Relaxed structures: Fm-3m LaP(100) on R-3m NaTlO2(10-14)

5 cells of LaP(100) on 4 of NaTlO2(10-14), with [031] along [4-40-1]; the film is strained by −0.8% and −1.6% in the plane and +0.6% along its normal. The learned potential PET-MAD placed the film on the substrate, for up to three pairs of terminations. DFT then relaxed up to 6 Å on each side of the interface, with the rest of the substrate held and the rest of the film rigid, and the same atoms of each slab alone.

The interface (40 La, 40 Na, 80 O, 40 P and 40 Tl atoms), relaxed in r2SCAN+rVV10:
240
Lattice="6.7131 6.6583 0 -6.7131 6.6583 0 0 0 60.48" pbc="T T F"
Na -1.676 4.779 7.58
Na 1.681 4.779 7.58
O -3.349 6.567 7.55
O 0.007 6.567 7.55
O 3.364 6.567 7.55
Na -1.676 11.437 7.58
Na 1.681 11.437 7.58
O 0.007 13.225 7.55
O -0.007 2.926 7.667
Tl -5.031 8.011 7.662
Tl -1.675 8.011 7.662
Tl 1.682 8.011 7.662
Tl 5.038 8.011 7.662
O -3.363 9.585 7.667
O -0.007 9.585 7.667
O 3.35 9.585 7.667
Tl 0 3.103 9.991
O -1.679 4.68 10.044
O 1.677 4.68 10.044
Na -3.357 6.441 10.009
Na -0.001 6.441 10.009
Na 3.356 6.441 10.009
O -5.035 8.204 9.97
O -1.679 8.204 9.97
O 1.678 8.204 9.97
O 5.035 8.204 9.97
Tl -3.357 9.761 9.991
Tl 0 9.761 9.991
Tl 3.356 9.761 9.991
O -1.679 11.338 10.044
O 1.678 11.338 10.044
Na -0.001 13.099 10.009
O 0 3.227 12.293
O -3.357 9.886 12.293
O 0 9.886 12.293
O 3.357 9.886 12.293
Tl -1.678 4.801 12.357
Tl 1.678 4.801 12.357
O -3.357 6.375 12.422
O 0 6.375 12.422
O 3.357 6.375 12.422
Na -5.035 8.13 12.357
Na -1.678 8.13 12.357
Na 1.678 8.13 12.357
Na 5.035 8.13 12.357
Tl -1.678 11.46 12.357
Tl 1.678 11.46 12.357
O 0 13.034 12.422
Na 0 3.164 14.721
O -1.678 4.919 14.656
O 1.678 4.919 14.656
Tl -3.357 6.493 14.721
Tl 0 6.493 14.721
Tl 3.357 6.493 14.721
Na -3.357 9.823 14.721
Na 0 9.823 14.721
Na 3.356 9.823 14.721
O -1.678 11.578 14.656
O 1.678 11.578 14.656
Tl 0 13.152 14.721
O -5.035 8.068 14.786
O -1.678 8.068 14.786
O 1.678 8.068 14.786
O 5.035 8.068 14.786
O -3.357 6.612 17.02
O 0 6.612 17.02
O 3.357 6.612 17.02
O 0 13.27 17.02
O 0 3.101 17.149
Na -1.678 4.856 17.085
Na 1.678 4.856 17.085
Tl -5.035 8.185 17.085
Tl -1.678 8.185 17.085
Tl 1.678 8.185 17.085
Tl 5.035 8.185 17.085
O -3.357 9.759 17.149
O 0 9.759 17.149
O 3.357 9.759 17.149
Na -1.678 11.515 17.085
Na 1.678 11.515 17.085
Tl 0 3.219 19.448
Na -3.357 6.548 19.448
Na 0 6.548 19.448
Na 3.357 6.548 19.448
O -5.035 8.303 19.383
O -1.678 8.303 19.383
O 1.678 8.303 19.383
O 5.035 8.303 19.383
Tl -3.357 9.878 19.448
Tl 0 9.878 19.448
Tl 3.357 9.878 19.448
Na 0 13.207 19.448
O -1.678 4.793 19.513
O 1.678 4.793 19.513
O -1.678 11.452 19.513
O 1.678 11.452 19.513
O -3.357 3.337 21.747
O 0 3.337 21.747
O 3.357 3.337 21.747
O 0 9.996 21.747
Tl -1.678 4.911 21.812
Tl 1.678 4.911 21.812
Na -5.035 8.241 21.812
Na -1.678 8.241 21.812
Na 1.678 8.241 21.812
Na 5.035 8.241 21.812
Tl -1.678 11.57 21.812
Tl 1.678 11.57 21.812
O -3.357 6.485 21.877
O 0 6.485 21.877
O 3.357 6.485 21.877
O 0 13.144 21.877
O -5.035 5.029 24.111
O -1.678 5.029 24.111
O 1.678 5.029 24.111
O 5.035 5.029 24.111
Na 0 3.274 24.176
Tl -3.357 6.603 24.176
Tl 0 6.603 24.176
Tl 3.357 6.603 24.176
O -5.035 8.177 24.24
O -1.678 8.177 24.24
O 1.678 8.177 24.24
O 5.035 8.177 24.24
Na -3.357 9.932 24.176
Na 0 9.932 24.176
Na 3.357 9.932 24.176
Tl 0 13.262 24.176
Tl -1.634 1.638 26.425
Na -1.74 4.944 26.367
O 3.401 6.659 26.423
O 0.119 3.253 26.501
O -6.614 6.705 26.502
O -0.082 6.739 26.467
O -3.425 6.796 26.544
O 3.259 9.797 26.523
Na 1.65 11.532 26.538
Tl 1.683 1.702 26.556
Na 1.757 5.002 26.574
Tl 1.65 8.205 26.591
Tl -1.731 8.321 26.715
Na -1.589 11.584 26.731
O -0.038 9.787 26.991
O -3.359 9.878 27.003
O -1.614 1.701 28.579
O -1.747 4.834 28.566
Na 3.62 6.581 28.738
Tl -0.036 3.692 28.752
Na -0.256 6.614 28.773
Tl 3.476 9.727 28.782
Na 0.078 0.143 28.917
Na -3.405 6.359 28.885
O 1.705 8.112 28.881
O 1.7 5.226 29.147
O -1.969 8.207 29.224
O 1.281 2.138 29.302
Tl 3.283 3.473 29.329
Tl 0.113 9.784 29.322
O -1.357 11.624 29.341
O 2.07 11.143 29.486
La 1.697 6.521 31.282
La -2.288 7.87 31.668
P 4.318 7.954 31.72
La -1.027 11.945 31.684
La 0.375 2.505 31.762
La -3.727 4.02 31.8
P -0.948 5.222 31.769
P 3.079 3.867 31.901
P -5.026 6.616 31.881
P 0.329 9.223 31.861
La 4.346 7.902 34.746
P 0.348 2.587 34.786
P -3.689 3.921 34.806
La 3.037 3.925 34.82
La -0.962 5.263 34.756
La -5.024 6.588 34.812
P 1.696 6.579 34.755
P -2.32 7.915 34.793
La 0.346 9.235 34.811
P -1.009 11.907 34.806
La 0.348 2.588 37.818
La -3.68 3.92 37.818
P 3.033 3.92 37.818
P -0.995 5.251 37.818
P -5.023 6.583 37.818
La 1.691 6.583 37.818
La -2.337 7.915 37.818
P 4.376 7.915 37.818
P 0.348 9.246 37.818
La -0.995 11.91 37.818
P 0.348 2.588 40.861
P -3.68 3.92 40.861
La 3.033 3.92 40.861
La -0.995 5.251 40.861
La -5.023 6.583 40.861
P 1.691 6.583 40.861
P -2.337 7.915 40.861
La 4.376 7.915 40.861
La 0.348 9.246 40.861
P -0.995 11.91 40.861
La 0.348 2.588 43.904
La -3.68 3.92 43.904
P 3.033 3.92 43.904
P -0.995 5.251 43.904
P -5.023 6.583 43.904
La 1.691 6.583 43.904
La -2.337 7.915 43.904
P 4.376 7.915 43.904
P 0.348 9.246 43.904
La -0.995 11.91 43.904
P 0.348 2.588 46.948
P -3.68 3.92 46.948
La 3.033 3.92 46.948
La -0.995 5.251 46.948
La -5.023 6.583 46.948
P 1.691 6.583 46.948
P -2.337 7.915 46.948
La 4.376 7.915 46.948
La 0.348 9.246 46.948
P -0.995 11.91 46.948
La 0.351 2.595 49.937
La -3.677 3.927 49.937
La 1.694 6.59 49.937
La -2.334 7.922 49.937
La -0.991 11.917 49.937
P 3.029 3.926 49.968
P -0.999 5.258 49.968
P -5.027 6.589 49.968
P 4.371 7.921 49.968
P 0.343 9.253 49.968
P 0.349 2.599 52.943
P -3.679 3.93 52.943
La 3.037 3.931 52.893
La -0.991 5.263 52.893
La -5.019 6.595 52.893
P 1.692 6.594 52.943
P -2.336 7.925 52.943
La 4.379 7.926 52.893
La 0.351 9.258 52.893
P -0.994 11.92 52.943

The strained slab of Fm-3m LaP(100) alone (40 La and 40 P atoms), relaxed in r2SCAN+rVV10:
80
Lattice="6.7131 6.6583 0 -6.7131 6.6583 0 0 0 34.56" pbc="T T F"
La 0.353 2.601 6.72
La -3.675 3.933 6.721
P 3.038 3.933 6.701
P -0.99 5.265 6.701
P -5.018 6.596 6.701
La 1.696 6.596 6.721
La -2.332 7.928 6.72
P 4.381 7.928 6.701
P 0.352 9.26 6.701
La -0.989 11.923 6.72
P 0.353 2.599 9.681
P -3.675 3.931 9.681
La 3.039 3.93 9.683
La -0.989 5.262 9.683
La -5.017 6.594 9.683
P 1.696 6.594 9.681
P -2.332 7.926 9.681
La 4.382 7.925 9.683
La 0.354 9.257 9.683
P -0.989 11.921 9.681
La 0.353 2.595 12.718
La -3.675 3.927 12.718
P 3.038 3.927 12.718
P -0.99 5.258 12.718
P -5.018 6.59 12.718
La 1.695 6.59 12.718
La -2.333 7.922 12.718
P 4.381 7.922 12.718
P 0.353 9.253 12.718
La -0.99 11.917 12.718
P 0.353 2.595 15.761
P -3.675 3.927 15.761
La 3.038 3.927 15.761
La -0.99 5.258 15.761
La -5.018 6.59 15.761
P 1.695 6.59 15.761
P -2.333 7.922 15.761
La 4.381 7.922 15.761
La 0.353 9.253 15.761
P -0.99 11.917 15.761
La 0.353 2.595 18.804
La -3.675 3.927 18.804
P 3.038 3.927 18.804
P -0.99 5.258 18.804
P -5.018 6.59 18.804
La 1.695 6.59 18.804
La -2.333 7.922 18.804
P 4.381 7.922 18.804
P 0.353 9.253 18.804
La -0.99 11.917 18.804
P 0.353 2.595 21.848
P -3.675 3.927 21.848
La 3.038 3.927 21.848
La -0.99 5.258 21.848
La -5.018 6.59 21.848
P 1.695 6.59 21.848
P -2.333 7.922 21.848
La 4.381 7.922 21.848
La 0.353 9.253 21.848
P -0.99 11.917 21.848
La 0.356 2.602 24.837
La -3.672 3.934 24.837
La 1.699 6.597 24.837
La -2.329 7.929 24.837
La -0.987 11.924 24.837
P 3.034 3.933 24.869
P -0.994 5.264 24.869
P -5.022 6.596 24.869
P 4.376 7.928 24.869
P 0.348 9.259 24.869
P 0.354 2.606 27.843
P -3.674 3.937 27.843
La 3.042 3.938 27.793
La -0.986 5.27 27.793
La -5.014 6.601 27.793
P 1.696 6.601 27.843
P -2.331 7.932 27.843
La 4.384 7.933 27.793
La 0.356 9.265 27.793
P -0.989 11.927 27.843
